Relaxed crystal structures

Ca2GaPaO6 (P21/c), relaxed in r2SCAN:
{"group": "P2_1/n", "cell": {"a": 5.564, "b": 5.743, "c": 8.013, "beta": 90.99}, "sites": [["Ca", "4e", 0.983, 0.0525, 0.2516], ["Ga", "2b", 0.5, 0, 0], ["Pa", "2c", 0.5, 0, 0.5], ["O", "4e", 0.1063, 0.4601, 0.2605], ["O", "4e", 0.6886, 0.289, 0.0565], ["O", "4e", 0.712, 0.3064, 0.4443]]}

BaAcGaO4 (I4mm), relaxed in r2SCAN:
{"group": "I4mm", "cell": {"a": 3.964, "c": 13.117}, "sites": [["Ga", "2a", 0, 0, 0], ["Ac", "2a", 0, 0, 0.3551], ["Ba", "2a", 0, 0, 0.6371], ["O", "4b", 0, 0.5, 0.9865], ["O", "2a", 0, 0, 0.1555], ["O", "2a", 0, 0, 0.8365]]}

RaAcGaO4 (I4mm), relaxed in r2SCAN:
{"group": "I4mm", "cell": {"a": 4.011, "c": 13.284}, "sites": [["Ga", "2a", 0, 0, 0], ["Ac", "2a", 0, 0, 0.3603], ["Ra", "2a", 0, 0, 0.6414], ["O", "4b", 0, 0.5, 0.9862], ["O", "2a", 0, 0, 0.155], ["O", "2a", 0, 0, 0.8428]]}

Nd2GaAlO6 (P21/c), relaxed in r2SCAN:
{"group": "P2_1/n", "cell": {"a": 5.396, "b": 5.395, "c": 7.624, "beta": 89.91}, "sites": [["Nd", "4e", 0.9926, 0.0289, 0.2499], ["Ga", "2b", 0.5, 0, 0], ["Al", "2c", 0.5, 0, 0.5], ["O", "4e", 0.0699, 0.4893, 0.2453], ["O", "4e", 0.7288, 0.2811, 0.0374], ["O", "4e", 0.7189, 0.2728, 0.4622]]}
